Relaxed structures: Pbcm CaNb2O4(010) on Fm-3m SrCl2(111)

3 cells of CaNb2O4(010) on 4 of SrCl2(111), with [100] along [10-1]; the film is strained by −2.5% and −2.5% in the plane and +1.0% along its normal. The learned potential PET-MAD placed the film on the substrate, for up to three pairs of terminations. DFT then relaxed up to 6 Å on each side of the interface, with the rest of the substrate held and the rest of the film rigid, and the same atoms of each slab alone.

The interface (24 Ca, 40 Cl, 48 Nb, 96 O and 20 Sr atoms), relaxed in r2SCAN+rVV10:
228
Lattice="4.923 0 0 0 17.0537 0 0 0 60.48" pbc="T T F"
Cl 2.463 1.424 7.924
Cl 0.002 5.687 7.924
Cl 2.463 9.951 7.924
Cl 0.002 14.214 7.924
Sr 4.921 2.84 9.027
Sr 2.459 7.103 9.027
Sr 4.921 11.367 9.027
Sr 2.459 15.63 9.027
Cl 0.001 0.001 10.026
Cl 2.462 4.264 10.026
Cl 0.001 8.528 10.026
Cl 2.462 12.791 10.026
Cl 4.921 2.842 12.024
Cl 2.46 7.105 12.024
Cl 4.921 11.368 12.024
Cl 2.46 15.632 12.024
Sr 0 0 13.024
Sr 2.462 4.263 13.024
Sr 0 8.527 13.024
Sr 2.462 12.79 13.024
Cl 2.462 1.421 14.028
Cl 0 5.685 14.028
Cl 2.462 9.948 14.028
Cl 0 14.211 14.028
Cl 0 0 16.038
Cl 2.462 4.263 16.038
Cl 0 8.527 16.038
Cl 2.462 12.79 16.038
Sr 2.462 1.421 17.043
Sr 0 5.685 17.043
Sr 2.462 9.948 17.043
Sr 0 14.211 17.043
Cl 0 2.842 18.048
Cl 2.462 7.106 18.048
Cl 0 11.369 18.048
Cl 2.462 15.633 18.048
Cl 2.462 1.421 20.058
Cl 0 5.685 20.058
Cl 2.462 9.948 20.058
Cl 0 14.211 20.058
Sr 0 2.842 21.063
Sr 2.462 7.106 21.063
Sr 0 11.369 21.063
Sr 2.462 15.633 21.063
Cl 2.465 4.257 22.069
Cl 0.008 8.544 22.062
Cl 2.462 12.796 22.136
Cl 4.906 17.027 22.132
Cl 2.483 7.116 24.03
Cl 0.015 2.821 24.114
Cl 4.915 11.332 24.198
Cl 2.402 15.654 24.242
Sr 2.45 4.338 25.065
Sr 0.054 8.452 25.073
Sr 4.882 0.022 25.223
Sr 2.421 12.732 25.175
Cl 4.899 5.706 26.218
Cl 2.533 1.619 26.439
Cl 2.542 9.675 26.416
Cl 4.766 14.192 26.459
Ca 3.243 2.743 29.07
Ca 3.211 8.506 29.062
Ca 3.305 14.168 29.066
O 4.064 1.359 30.501
O 1.615 2.778 30.487
O 4.058 4.194 30.487
O 4.053 7.061 30.483
O 1.607 8.474 30.488
O 4.057 9.89 30.497
O 4.068 12.737 30.498
O 1.63 14.156 30.483
O 4.071 15.578 30.502
O 1.617 5.626 30.552
O 1.621 11.312 30.563
O 1.623 16.996 30.565
Nb 2.421 1.355 31.83
Nb 4.899 2.786 31.793
Nb 2.418 4.214 31.818
Nb 4.899 5.628 31.785
Nb 2.416 7.039 31.818
Nb 4.893 8.469 31.791
Nb 2.417 9.899 31.828
Nb 4.905 11.312 31.798
Nb 2.424 12.726 31.823
Nb 4.908 14.154 31.795
Nb 2.425 15.582 31.826
Nb 4.908 16.996 31.804
O 1.603 2.788 33.11
O 1.593 5.627 33.125
O 1.599 8.466 33.108
O 1.597 11.314 33.133
O 1.61 14.153 33.112
O 1.599 16.994 33.137
O 4.086 1.375 33.167
O 4.082 4.198 33.157
O 4.08 7.057 33.156
O 4.083 9.879 33.164
O 4.088 12.743 33.163
O 4.089 15.563 33.166
Ca 0.139 2.785 34.833
Ca 3.162 5.627 34.761
Ca 0.139 8.469 34.833
Ca 3.162 11.312 34.761
Ca 0.139 14.154 34.833
Ca 3.162 16.996 34.761
O 4.147 1.343 36.445
O 4.148 4.227 36.445
O 4.147 7.027 36.445
O 4.148 9.912 36.445
O 4.147 12.712 36.445
O 4.148 15.596 36.445
O 1.692 2.785 36.474
O 1.705 5.627 36.51
O 1.692 8.469 36.474
O 1.705 11.312 36.51
O 1.692 14.154 36.474
O 1.705 16.997 36.51
Nb 0.878 1.363 37.796
Nb 3.329 2.785 37.759
Nb 0.878 4.206 37.796
Nb 3.329 5.627 37.832
Nb 0.878 7.048 37.796
Nb 3.329 8.469 37.759
Nb 0.878 9.891 37.796
Nb 3.329 11.312 37.832
Nb 0.878 12.733 37.796
Nb 3.329 14.154 37.759
Nb 0.878 15.575 37.796
Nb 3.329 16.996 37.832
O 4.147 1.383 39.146
O 1.704 2.785 39.081
O 4.147 4.187 39.147
O 1.692 5.628 39.118
O 4.147 7.068 39.146
O 1.704 8.47 39.081
O 4.147 9.871 39.147
O 1.692 11.312 39.118
O 4.147 12.752 39.146
O 1.704 14.154 39.081
O 4.147 15.556 39.147
O 1.692 16.997 39.118
Ca 3.162 2.785 40.831
Ca 0.14 5.627 40.759
Ca 3.162 8.47 40.831
Ca 0.14 11.312 40.759
Ca 3.162 14.154 40.831
Ca 0.14 16.997 40.759
O 4.076 1.342 42.442
O 4.077 4.228 42.444
O 4.076 7.027 42.442
O 4.077 9.912 42.444
O 4.076 12.711 42.442
O 4.077 15.597 42.444
O 1.609 2.785 42.473
O 1.597 5.627 42.509
O 1.609 8.47 42.473
O 1.597 11.312 42.509
O 1.609 14.154 42.473
O 1.597 16.996 42.509
Nb 2.424 1.363 43.795
Nb 4.896 2.784 43.758
Nb 2.424 4.206 43.795
Nb 4.896 5.627 43.831
Nb 2.424 7.047 43.795
Nb 4.896 8.469 43.758
Nb 2.424 9.891 43.795
Nb 4.896 11.311 43.831
Nb 2.424 12.732 43.795
Nb 4.896 14.153 43.758
Nb 2.424 15.575 43.795
Nb 4.896 16.996 43.831
O 4.076 1.383 45.146
O 1.597 2.785 45.08
O 4.077 4.187 45.147
O 1.609 5.627 45.117
O 4.076 7.068 45.146
O 1.597 8.469 45.08
O 4.077 9.871 45.147
O 1.609 11.312 45.117
O 4.076 12.752 45.146
O 1.597 14.154 45.08
O 4.077 15.556 45.147
O 1.609 16.996 45.117
Ca 0.139 2.785 46.831
Ca 3.162 5.627 46.759
Ca 0.139 8.469 46.831
Ca 3.162 11.312 46.759
Ca 0.139 14.154 46.831
Ca 3.162 16.996 46.759
O 4.125 1.357 48.436
O 4.127 4.212 48.436
O 4.125 7.042 48.436
O 4.127 9.897 48.436
O 4.125 12.726 48.436
O 4.127 15.581 48.436
O 1.712 2.783 48.465
O 1.678 5.625 48.473
O 1.712 8.467 48.465
O 1.678 11.31 48.473
O 1.712 14.152 48.465
O 1.678 16.995 48.473
Nb 0.871 1.368 49.768
Nb 3.306 2.782 49.796
Nb 0.872 4.197 49.768
Nb 3.315 5.624 49.798
Nb 0.871 7.053 49.768
Nb 3.306 8.467 49.796
Nb 0.872 9.881 49.768
Nb 3.315 11.309 49.798
Nb 0.871 12.737 49.768
Nb 3.306 14.151 49.796
Nb 0.872 15.566 49.768
Nb 3.315 16.993 49.798
O 1.665 2.782 51.036
O 1.665 8.466 51.036
O 1.665 14.151 51.036
O 4.147 1.37 51.095
O 4.148 4.195 51.096
O 1.694 5.625 51.11
O 4.147 7.054 51.095
O 4.148 9.879 51.096
O 1.694 11.309 51.11
O 4.147 12.739 51.095
O 4.148 15.564 51.096
O 1.694 16.994 51.11
Ca 0.033 5.625 52.517
Ca 0.033 11.31 52.517
Ca 0.033 16.994 52.517

The strained slab of Pbcm CaNb2O4(010) alone (24 Ca, 48 Nb and 96 O atoms), relaxed in r2SCAN+rVV10:
168
Lattice="4.923 0 0 0 17.0537 0 0 0 38.4" pbc="T T F"
Ca 3.247 2.783 7.479
Ca 3.247 8.467 7.479
Ca 3.246 14.152 7.479
O 4.053 1.366 8.893
O 1.611 2.783 8.884
O 4.053 4.2 8.893
O 4.053 7.05 8.893
O 1.611 8.467 8.884
O 4.053 9.885 8.893
O 4.053 12.735 8.893
O 1.611 14.152 8.884
O 4.053 15.569 8.893
O 1.61 5.625 8.962
O 1.61 11.31 8.962
O 1.61 16.994 8.962
Nb 2.412 1.353 10.227
Nb 4.891 2.783 10.196
Nb 2.412 4.213 10.226
Nb 4.894 5.625 10.198
Nb 2.412 7.038 10.227
Nb 4.891 8.467 10.196
Nb 2.412 9.897 10.226
Nb 4.894 11.31 10.198
Nb 2.412 12.723 10.227
Nb 4.891 14.152 10.196
Nb 2.412 15.582 10.227
Nb 4.894 16.994 10.198
O 1.594 2.783 11.514
O 1.585 5.625 11.534
O 1.594 8.467 11.514
O 1.585 11.31 11.534
O 1.594 14.152 11.514
O 1.585 16.994 11.534
O 4.077 1.372 11.565
O 4.077 4.194 11.565
O 4.077 7.056 11.565
O 4.077 9.879 11.565
O 4.077 12.741 11.565
O 4.077 15.564 11.565
Ca 0.125 2.785 13.236
Ca 3.148 5.627 13.164
Ca 0.125 8.469 13.236
Ca 3.148 11.312 13.164
Ca 0.125 14.154 13.236
Ca 3.148 16.996 13.164
O 4.133 1.343 14.848
O 4.134 4.227 14.848
O 4.133 7.027 14.848
O 4.134 9.912 14.848
O 4.133 12.712 14.848
O 4.134 15.596 14.848
O 1.678 2.785 14.877
O 1.691 5.627 14.914
O 1.678 8.469 14.877
O 1.691 11.312 14.914
O 1.678 14.154 14.877
O 1.691 16.996 14.914
Nb 0.864 1.363 16.2
Nb 3.315 2.785 16.163
Nb 0.864 4.206 16.2
Nb 3.315 5.627 16.236
Nb 0.864 7.048 16.2
Nb 3.315 8.469 16.163
Nb 0.864 9.891 16.2
Nb 3.315 11.312 16.236
Nb 0.864 12.733 16.2
Nb 3.315 14.154 16.163
Nb 0.864 15.575 16.2
Nb 3.315 16.996 16.236
O 1.69 2.785 17.485
O 1.678 5.628 17.521
O 1.69 8.469 17.485
O 1.678 11.312 17.521
O 1.69 14.154 17.485
O 1.678 16.997 17.521
O 4.133 1.383 17.55
O 4.133 4.187 17.55
O 4.133 7.068 17.55
O 4.133 9.871 17.55
O 4.133 12.752 17.55
O 4.133 15.556 17.55
Ca 3.148 2.785 19.235
Ca 0.126 5.627 19.163
Ca 3.148 8.47 19.235
Ca 0.126 11.312 19.163
Ca 3.148 14.154 19.235
Ca 0.126 16.996 19.163
O 4.062 1.342 20.846
O 4.063 4.227 20.847
O 4.062 7.027 20.846
O 4.063 9.912 20.847
O 4.062 12.711 20.846
O 4.063 15.597 20.847
O 1.595 2.785 20.876
O 1.583 5.627 20.913
O 1.595 8.47 20.876
O 1.583 11.312 20.913
O 1.595 14.154 20.876
O 1.583 16.996 20.913
Nb 2.41 1.363 22.198
Nb 4.882 2.784 22.162
Nb 2.41 4.206 22.199
Nb 4.882 5.627 22.235
Nb 2.41 7.047 22.198
Nb 4.882 8.469 22.162
Nb 2.41 9.891 22.199
Nb 4.882 11.311 22.235
Nb 2.41 12.732 22.198
Nb 4.882 14.153 22.162
Nb 2.41 15.575 22.199
Nb 4.882 16.996 22.235
O 4.062 1.383 23.549
O 1.583 2.785 23.484
O 1.595 5.627 23.521
O 4.062 7.068 23.549
O 1.583 8.469 23.484
O 1.595 11.312 23.521
O 4.062 12.752 23.549
O 1.583 14.154 23.484
O 1.595 16.996 23.521
O 4.064 4.186 23.55
O 4.064 9.871 23.55
O 4.064 15.556 23.55
Ca 0.125 2.785 25.234
Ca 3.148 5.627 25.162
Ca 0.125 8.469 25.234
Ca 3.148 11.312 25.162
Ca 0.125 14.154 25.234
Ca 3.148 16.996 25.162
O 4.112 1.357 26.839
O 4.113 4.212 26.84
O 4.112 7.042 26.839
O 4.113 9.896 26.84
O 4.112 12.726 26.839
O 4.113 15.581 26.84
O 1.698 2.783 26.869
O 1.664 5.625 26.877
O 1.698 8.467 26.869
O 1.664 11.31 26.877
O 1.698 14.152 26.869
O 1.664 16.995 26.877
Nb 0.857 1.368 28.171
Nb 3.292 2.782 28.2
Nb 0.858 4.196 28.172
Nb 3.301 5.624 28.201
Nb 0.857 7.053 28.171
Nb 3.292 8.467 28.2
Nb 0.858 9.881 28.172
Nb 3.301 11.309 28.201
Nb 0.857 12.737 28.171
Nb 3.292 14.151 28.2
Nb 0.858 15.566 28.172
Nb 3.301 16.993 28.201
O 1.652 2.781 29.439
O 1.652 8.466 29.439
O 1.652 14.151 29.439
O 4.133 1.369 29.499
O 4.134 4.195 29.499
O 1.68 5.625 29.514
O 4.133 7.054 29.499
O 4.134 9.879 29.499
O 1.68 11.309 29.514
O 4.133 12.739 29.499
O 4.134 15.564 29.499
O 1.68 16.994 29.514
Ca 0.019 5.625 30.921
Ca 0.019 11.31 30.921
Ca 0.019 16.994 30.921

The interface (24 Ca, 40 Cl, 48 Nb, 96 O and 20 Sr atoms), relaxed in r2SCAN+rVV10:
228
Lattice="4.923 0 0 0 17.0537 0 0 0 60.48" pbc="T T F"
Cl 2.463 1.424 7.819
Cl 0.002 5.687 7.819
Cl 2.463 9.951 7.819
Cl 0.002 14.214 7.819
Sr 4.921 2.84 8.921
Sr 2.459 7.103 8.921
Sr 4.921 11.367 8.921
Sr 2.459 15.63 8.921
Cl 0.001 0.001 9.921
Cl 2.462 4.264 9.921
Cl 0.001 8.528 9.921
Cl 2.462 12.791 9.921
Cl 4.921 2.842 11.918
Cl 2.46 7.105 11.918
Cl 4.921 11.368 11.918
Cl 2.46 15.632 11.918
Sr 0 0 12.918
Sr 2.462 4.263 12.918
Sr 0 8.527 12.918
Sr 2.462 12.79 12.918
Cl 2.462 1.421 13.923
Cl 0 5.685 13.923
Cl 2.462 9.948 13.923
Cl 0 14.211 13.923
Cl 0 0 15.933
Cl 2.462 4.263 15.933
Cl 0 8.527 15.933
Cl 2.462 12.79 15.933
Sr 2.462 1.421 16.938
Sr 0 5.685 16.938
Sr 2.462 9.948 16.938
Sr 0 14.211 16.938
Cl 0 2.842 17.942
Cl 2.462 7.106 17.942
Cl 0 11.369 17.942
Cl 2.462 15.633 17.942
Cl 2.462 1.421 19.952
Cl 0 5.685 19.952
Cl 2.462 9.948 19.952
Cl 0 14.211 19.952
Sr 0 2.842 20.957
Sr 2.462 7.106 20.957
Sr 0 11.369 20.957
Sr 2.462 15.633 20.957
Cl 2.459 12.79 21.95
Cl 4.919 0.018 21.952
Cl 2.463 4.272 22.021
Cl 0.016 8.497 22.018
Cl 2.444 15.663 23.921
Cl 4.912 11.337 23.978
Cl 0.013 2.83 24.064
Cl 2.516 7.139 24.109
Sr 2.479 12.866 24.927
Sr 4.884 16.992 24.957
Sr 2.502 4.226 25.055
Sr 0.034 8.561 25.104
Cl 0.024 14.209 26.064
Cl 2.401 1.236 26.266
Cl 2.397 10.162 26.329
Cl 0.154 5.698 26.363
Ca 1.815 0.152 28.942
Ca 1.704 5.802 28.941
Ca 1.782 11.421 28.947
O 3.355 5.794 30.447
O 0.963 12.839 30.444
O 0.966 15.8 30.444
O 3.378 0.112 30.457
O 0.96 1.482 30.455
O 3.401 2.949 30.465
O 0.953 4.42 30.455
O 0.95 7.17 30.456
O 3.398 8.637 30.465
O 0.953 10.1 30.458
O 3.37 11.472 30.452
O 3.407 14.32 30.458
Nb 4.216 1.542 31.738
Nb 1.765 2.951 31.708
Nb 4.209 4.363 31.733
Nb 4.207 7.224 31.735
Nb 1.763 8.635 31.711
Nb 4.212 10.044 31.739
Nb 4.218 12.91 31.729
Nb 1.768 14.319 31.696
Nb 4.22 15.728 31.73
Nb 1.776 0.108 31.839
Nb 1.767 5.793 31.839
Nb 1.772 11.478 31.839
O 3.385 2.953 33.029
O 3.383 8.634 33.031
O 3.387 14.319 33.022
O 3.429 0.106 33.075
O 0.941 1.563 33.12
O 0.935 4.338 33.117
O 3.421 5.793 33.076
O 0.934 7.248 33.119
O 0.938 10.023 33.121
O 3.426 11.48 33.076
O 0.94 12.934 33.113
O 0.942 15.706 33.113
Ca 0.033 0.109 34.704
Ca 0.033 5.793 34.704
Ca 0.033 11.478 34.704
Ca 1.933 2.951 34.776
Ca 1.933 8.636 34.776
Ca 1.933 14.32 34.776
O 1.019 1.509 36.388
O 3.486 2.951 36.417
O 1.019 4.393 36.388
O 1.019 7.194 36.388
O 3.486 8.636 36.417
O 1.019 10.078 36.388
O 1.019 12.878 36.388
O 3.486 14.32 36.417
O 1.019 15.763 36.388
O 3.499 0.109 36.453
O 3.499 5.793 36.453
O 3.499 11.478 36.453
Nb 2.672 1.53 37.739
Nb 0.2 2.951 37.703
Nb 2.672 4.372 37.739
Nb 2.672 7.214 37.739
Nb 0.2 8.636 37.703
Nb 2.672 10.057 37.739
Nb 2.672 12.899 37.739
Nb 0.2 14.32 37.703
Nb 2.672 15.742 37.739
Nb 0.2 0.109 37.776
Nb 0.2 5.793 37.776
Nb 0.2 11.478 37.776
O 3.498 2.951 39.025
O 3.498 8.636 39.025
O 3.498 14.32 39.025
O 3.486 0.109 39.061
O 1.019 1.55 39.09
O 1.018 4.353 39.09
O 3.486 5.794 39.061
O 1.019 7.234 39.09
O 1.018 10.038 39.09
O 3.486 11.478 39.061
O 1.019 12.919 39.09
O 1.018 15.722 39.09
Ca 1.934 0.109 40.702
Ca 1.934 5.794 40.702
Ca 1.934 11.478 40.702
Ca 0.033 2.951 40.774
Ca 0.033 8.636 40.774
Ca 0.033 14.32 40.774
O 0.948 1.508 42.386
O 3.404 2.951 42.416
O 0.949 4.394 42.387
O 0.948 7.193 42.386
O 3.404 8.636 42.416
O 0.949 10.078 42.387
O 0.948 12.877 42.386
O 3.404 14.32 42.416
O 0.949 15.763 42.387
O 3.391 0.109 42.453
O 3.391 5.793 42.453
O 3.391 11.478 42.453
Nb 4.218 1.529 43.738
Nb 1.767 2.95 43.701
Nb 4.218 4.372 43.739
Nb 4.218 7.214 43.738
Nb 1.767 8.635 43.701
Nb 4.218 10.057 43.739
Nb 4.218 12.898 43.738
Nb 1.767 14.32 43.701
Nb 4.218 15.742 43.739
Nb 1.767 0.108 43.775
Nb 1.767 5.793 43.775
Nb 1.767 11.477 43.775
O 3.391 2.951 45.024
O 3.391 8.636 45.024
O 3.391 14.32 45.024
O 3.404 0.109 45.061
O 0.948 1.55 45.089
O 0.949 4.353 45.09
O 3.404 5.793 45.061
O 0.948 7.234 45.089
O 0.949 10.037 45.09
O 3.404 11.478 45.061
O 0.948 12.919 45.089
O 0.949 15.722 45.09
Ca 0.033 0.109 46.702
Ca 0.033 5.793 46.702
Ca 0.033 11.478 46.702
Ca 1.933 2.951 46.774
Ca 1.933 8.636 46.774
Ca 1.933 14.32 46.774
O 1.028 1.493 48.369
O 3.462 2.95 48.407
O 1.028 4.41 48.368
O 1.028 7.177 48.369
O 3.462 8.634 48.407
O 1.028 10.095 48.368
O 1.028 12.862 48.369
O 3.462 14.319 48.407
O 1.028 15.78 48.368
O 3.491 0.109 48.462
O 3.491 5.793 48.462
O 3.491 11.478 48.462
Nb 0.191 2.949 49.641
Nb 0.191 8.634 49.641
Nb 0.191 14.318 49.641
Nb 2.67 4.38 49.75
Nb 2.67 10.064 49.75
Nb 2.67 15.749 49.75
Nb 0.194 0.108 49.776
Nb 2.67 1.52 49.752
Nb 0.194 5.792 49.776
Nb 2.67 7.204 49.752
Nb 0.194 11.477 49.776
Nb 2.67 12.889 49.752
O 3.494 0.105 51.018
O 0.997 1.576 51.016
O 3.519 2.95 51.022
O 0.999 4.324 51.012
O 3.494 5.79 51.018
O 0.997 7.261 51.016
O 3.519 8.634 51.022
O 0.999 10.009 51.012
O 3.494 11.475 51.018
O 0.997 12.945 51.016
O 3.519 14.319 51.022
O 0.999 15.693 51.012
Ca 0.222 2.961 52.607
Ca 0.222 8.645 52.607
Ca 0.222 14.33 52.607

The strained slab of Pbcm CaNb2O4(010) alone (24 Ca, 48 Nb and 96 O atoms), relaxed in r2SCAN+rVV10:
168
Lattice="4.923 0 0 0 17.0537 0 0 0 38.4" pbc="T T F"
Ca 1.77 0.116 7.414
Ca 1.77 5.801 7.414
Ca 1.77 11.486 7.414
O 3.369 0.115 8.91
O 0.962 1.485 8.91
O 3.405 2.958 8.923
O 0.962 4.431 8.91
O 3.369 5.8 8.909
O 0.962 7.169 8.91
O 3.405 8.642 8.923
O 0.962 10.115 8.91
O 3.369 11.485 8.91
O 0.962 12.854 8.91
O 3.405 14.327 8.923
O 0.962 15.8 8.91
Nb 4.217 1.547 10.194
Nb 1.769 2.958 10.166
Nb 4.217 4.368 10.194
Nb 4.217 7.232 10.194
Nb 1.769 8.642 10.166
Nb 4.217 10.052 10.194
Nb 4.217 12.916 10.194
Nb 1.769 14.327 10.166
Nb 4.217 15.737 10.194
Nb 1.774 0.115 10.302
Nb 1.774 5.8 10.302
Nb 1.774 11.484 10.302
O 3.429 0.115 11.537
O 3.388 2.958 11.488
O 3.429 5.8 11.537
O 3.388 8.642 11.488
O 3.429 11.484 11.537
O 3.388 14.327 11.488
O 0.941 1.571 11.578
O 0.941 4.344 11.578
O 0.941 7.256 11.578
O 0.941 10.029 11.578
O 0.941 12.94 11.578
O 0.941 15.713 11.578
Ca 0.036 0.116 13.167
Ca 1.936 2.958 13.239
Ca 0.036 5.801 13.167
Ca 1.936 8.643 13.239
Ca 0.036 11.485 13.167
Ca 1.936 14.328 13.239
O 3.502 0.117 14.917
O 1.021 1.516 14.851
O 3.489 2.959 14.88
O 1.022 4.401 14.851
O 3.502 5.801 14.917
O 1.021 7.201 14.851
O 3.489 8.643 14.88
O 1.022 10.085 14.851
O 3.502 11.486 14.917
O 1.021 12.886 14.851
O 3.489 14.328 14.88
O 1.022 15.77 14.851
Nb 0.203 0.116 16.239
Nb 2.675 1.537 16.203
Nb 0.203 2.958 16.166
Nb 2.675 4.38 16.202
Nb 0.203 5.801 16.239
Nb 2.675 7.222 16.203
Nb 0.203 8.643 16.166
Nb 2.675 10.065 16.202
Nb 0.203 11.485 16.239
Nb 2.675 12.906 16.203
Nb 0.203 14.328 16.166
Nb 2.675 15.749 16.202
O 3.489 0.117 17.524
O 3.501 2.959 17.488
O 3.489 5.801 17.524
O 3.501 8.643 17.488
O 3.489 11.486 17.524
O 3.501 14.328 17.488
O 1.022 1.557 17.553
O 1.021 4.361 17.553
O 1.022 7.242 17.553
O 1.021 10.045 17.553
O 1.022 12.926 17.553
O 1.021 15.73 17.553
Ca 1.937 0.117 19.165
Ca 0.036 2.959 19.237
Ca 1.937 5.801 19.165
Ca 0.036 8.643 19.237
Ca 1.937 11.486 19.165
Ca 0.036 14.328 19.237
O 0.95 1.516 20.849
O 0.95 7.2 20.849
O 0.95 12.885 20.849
O 3.394 0.116 20.916
O 3.406 2.959 20.879
O 0.951 4.401 20.85
O 3.394 5.801 20.916
O 3.406 8.643 20.879
O 0.951 10.086 20.85
O 3.394 11.485 20.916
O 3.406 14.328 20.879
O 0.951 15.77 20.85
Nb 1.77 0.116 22.238
Nb 4.221 1.536 22.201
Nb 1.77 2.958 22.165
Nb 4.221 4.38 22.202
Nb 1.77 5.8 22.238
Nb 4.221 7.221 22.201
Nb 1.77 8.643 22.165
Nb 4.221 10.064 22.202
Nb 1.77 11.485 22.238
Nb 4.221 12.906 22.201
Nb 1.77 14.327 22.165
Nb 4.221 15.749 22.202
O 3.406 0.116 23.524
O 3.394 2.958 23.487
O 3.406 5.801 23.524
O 3.394 8.643 23.487
O 3.406 11.486 23.524
O 3.394 14.328 23.487
O 0.95 1.557 23.552
O 0.952 4.36 23.553
O 0.95 7.242 23.552
O 0.952 10.045 23.553
O 0.95 12.926 23.552
O 0.952 15.73 23.553
Ca 0.036 0.116 25.165
Ca 1.936 2.958 25.237
Ca 0.036 5.801 25.165
Ca 1.936 8.643 25.237
Ca 0.036 11.485 25.165
Ca 1.936 14.328 25.237
O 1.031 1.5 26.832
O 1.031 4.418 26.831
O 1.031 7.185 26.832
O 1.031 10.102 26.831
O 1.031 12.869 26.832
O 1.031 15.787 26.831
O 3.494 0.116 26.925
O 3.465 2.958 26.87
O 3.494 5.801 26.925
O 3.465 8.642 26.87
O 3.494 11.486 26.925
O 3.465 14.327 26.87
Nb 0.194 2.957 28.104
Nb 0.194 8.641 28.104
Nb 0.194 14.326 28.104
Nb 0.197 0.115 28.239
Nb 2.673 1.527 28.215
Nb 2.673 4.387 28.213
Nb 0.197 5.8 28.239
Nb 2.673 7.212 28.215
Nb 2.673 10.072 28.213
Nb 0.197 11.484 28.239
Nb 2.673 12.896 28.215
Nb 2.673 15.756 28.213
O 3.496 0.113 29.481
O 1 1.584 29.48
O 3.522 2.957 29.485
O 1.002 4.332 29.475
O 3.496 5.798 29.481
O 1 7.268 29.48
O 3.522 8.642 29.485
O 1.002 10.016 29.475
O 3.496 11.482 29.481
O 1 12.953 29.48
O 3.522 14.326 29.485
O 1.002 15.701 29.475
Ca 0.225 2.968 31.07
Ca 0.225 8.653 31.07
Ca 0.225 14.337 31.07
